Relaxed surfaces of SrCaO4 (C2/m)

Miller indices refer to the conventional cell with roughly a = 7.4 Å, b = 3.5 Å, c = 7.4 Å, beta = 123.7°. A slab's termination, or an adsorbate's site, needn't be the most stable one. Unless it was free, the lattice is the bulk crystal's, which may come from another functional.

A (10-1) slab (5 Ca, 20 O and 5 Sr atoms), relaxed in r2SCAN with the first 10 atoms held:
30
Lattice="3.3956 0 0 0 6.8396 0 0 0 30.3585" pbc="T T F"
O 1.698 1.873 12.537
O 1.698 5.081 12.61
O 0 0.003 14.399
O 0 3.21 14.472
Ca 1.698 1.664 15.179
Sr 1.698 5.083 15.179
O 0 0.117 15.886
O 0 3.324 15.96
O 1.698 5.086 17.748
O 1.698 1.454 17.822
O 0 3.528 7.71
O 0 6.765 7.746
Sr 1.698 1.745 8.512
Ca 1.698 5.145 8.554
O 0 3.551 9.215
O 0 6.764 9.247
O 1.698 1.754 11.051
O 1.698 4.976 11.124
Sr 0 0.004 11.834
Ca 0 3.422 11.81
Sr 0 3.323 18.524
Ca 0 6.745 18.548
O 1.698 5.191 19.234
O 1.698 1.574 19.307
O 0 3.403 21.112
O 0 6.616 21.144
Sr 1.698 1.582 21.846
Ca 1.698 5.022 21.805
O 0 3.402 22.613
O 0 6.638 22.649
